Relaxed point defects in Ba3Cd2As2S2 (R-3m)

Each is one defect in a periodic cell, named by the atoms that it adds and removes. Nearby atoms may have rearranged, and its site needn't be the most stable one. Unless it was free, the lattice is the bulk crystal's, which may come from another functional.

One S vacancy (As14Ba21Cd14S13, net moment 0.9 μB), relaxed in r2SCAN+rVV10:
62
Lattice="11.2997 -3.9143 0 -20.3395 -3.9143 0 11.2997 -9.1335 -15.0737" pbc="T T T"
Ba 4.512 -13.052 -15.07
Ba -4.52 -13.038 -15.071
Ba 11.308 -9.139 -15.071
Ba 0 -13.124 -15.017
Ba 8.969 -13.007 -15.014
Ba 13.627 -13.009 -15.017
S 11.298 -11.76 -13.252
S -2.246 -11.736 -13.252
S -6.78 -11.743 -13.227
S 2.248 -11.735 -13.25
S 6.782 -11.738 -13.226
S 15.819 -11.745 -13.229
S 20.337 -11.741 -13.23
Ba -9.035 -10.438 -11.369
Ba -4.523 -10.443 -11.369
Ba -0.003 -10.438 -11.377
Ba 4.516 -10.441 -11.366
Ba 9.045 -10.433 -11.365
Ba 13.551 -10.431 -11.368
Ba 18.074 -10.433 -11.367
As -0.005 -13.048 -9.346
As -6.782 -9.134 -9.343
As -2.261 -9.13 -9.345
As 2.253 -9.131 -9.344
As 6.778 -9.129 -9.347
As 11.296 -9.13 -9.338
As 15.813 -9.13 -9.343
Cd -2.264 -11.74 -8.535
Cd 2.253 -11.743 -8.544
Cd -4.521 -7.826 -8.545
Cd -0.006 -7.824 -8.531
Cd 4.513 -7.826 -8.545
Cd 9.038 -7.826 -8.533
Cd 13.553 -7.829 -8.529
Cd -11.303 -9.135 -6.541
Cd -6.776 -9.14 -6.542
Cd -2.251 -9.143 -6.541
Cd 2.262 -9.133 -6.544
Cd 6.788 -9.135 -6.545
Cd 0.004 -5.222 -6.522
Cd 4.53 -5.215 -6.539
As -13.555 -7.831 -5.716
As -9.036 -7.826 -5.724
As -4.52 -7.834 -5.724
As 0.005 -7.828 -5.701
As 4.529 -7.834 -5.725
As 9.046 -7.832 -5.702
As 2.262 -3.919 -5.701
Ba -2.329 -6.565 -3.756
Ba 2.334 -6.567 -3.755
Ba 11.301 -6.445 -3.755
Ba -15.818 -6.531 -3.69
Ba -11.303 -6.521 -3.69
Ba -6.778 -6.525 -3.689
Ba 6.787 -6.522 -3.69
S -18.091 -5.24 -1.842
S -13.548 -5.196 -1.837
S -9.051 -5.198 -1.841
S -4.494 -5.219 -1.842
S 4.494 -5.22 -1.837
S 9.053 -5.241 -1.838
Ba 6.78 -3.913 -0.004
